Relaxed structures from a DFT study of gaseous SiCl(NMe2)2; name: chlorobis(dimethylamido)silicon

They can include metastable forms and fragments. An ion may have rearranged or come apart. Learned potentials proposed many of the starting structures.

The neutral form of SiCl(NMe2)2 (4 C, 1 Cl, 12 H, 2 N and 1 Si atoms, doublet), relaxed in ωB97X-D3(BJ):
20
pbc="F F F"
Si 0.106 -1.163 -0.315
Cl -1.407 -2.122 -1.404
C 0.081 1.428 -1.324
N 0.783 0.164 -1.157
C 1.899 -0.008 -2.072
H 0.754 2.281 -1.119
H -0.769 1.486 -0.63
H -0.308 1.541 -2.353
H 2.381 -0.983 -1.905
H 2.659 0.778 -1.918
H 1.573 0.037 -3.129
C -1.76 -1.188 1.792
N -0.634 -0.566 1.116
C 0.071 0.394 1.954
H -2.262 -1.904 1.13
H -2.497 -0.42 2.088
H -1.441 -1.72 2.708
H -0.597 1.232 2.225
H 0.939 0.805 1.42
H 0.428 -0.071 2.892

The cation of SiCl(NMe2)2 (4 C, 1 Cl, 12 H, 2 N and 1 Si atoms, charge +1, singlet), relaxed in ωB97X-D3(BJ):
20
pbc="F F F"
Si -0.82 -0.117 -0.448
Cl -2.542 -0.362 -1.387
C 0.251 1.286 -2.548
N 0.434 0.52 -1.301
C 1.848 0.355 -0.919
H 0.683 2.29 -2.427
H -0.814 1.388 -2.794
H 0.759 0.77 -3.377
H 1.954 -0.358 -0.092
H 2.283 1.323 -0.624
H 2.405 -0.038 -1.782
C -1.704 -1.491 1.756
N -0.74 -0.564 1.134
C 0.273 -0.055 2.075
H -2.437 -1.849 1.022
H -2.237 -0.978 2.57
H -1.164 -2.358 2.167
H -0.239 0.347 2.962
H 0.859 0.756 1.624
H 0.949 -0.865 2.389

The anion of SiCl(NMe2)2 (4 C, 1 Cl, 12 H, 2 N and 1 Si atoms, charge -1, singlet), relaxed in ωB97X-D3(BJ):
20
pbc="F F F"
Si 0.195 -1.275 -0.235
Cl -1.642 -1.675 -1.56
C 0.039 1.314 -1.389
N 0.846 0.161 -1.063
C 1.957 -0.005 -1.966
H 0.624 2.256 -1.3
H -0.819 1.366 -0.703
H -0.358 1.266 -2.425
H 2.514 -0.921 -1.707
H 2.662 0.853 -1.912
H 1.637 -0.095 -3.029
C -1.741 -1.14 1.768
N -0.743 -0.382 1.047
C 0.06 0.409 1.953
H -2.352 -1.723 1.064
H -2.419 -0.465 2.33
H -1.302 -1.85 2.509
H -0.573 1.128 2.514
H 0.815 0.981 1.391
H 0.602 -0.203 2.714
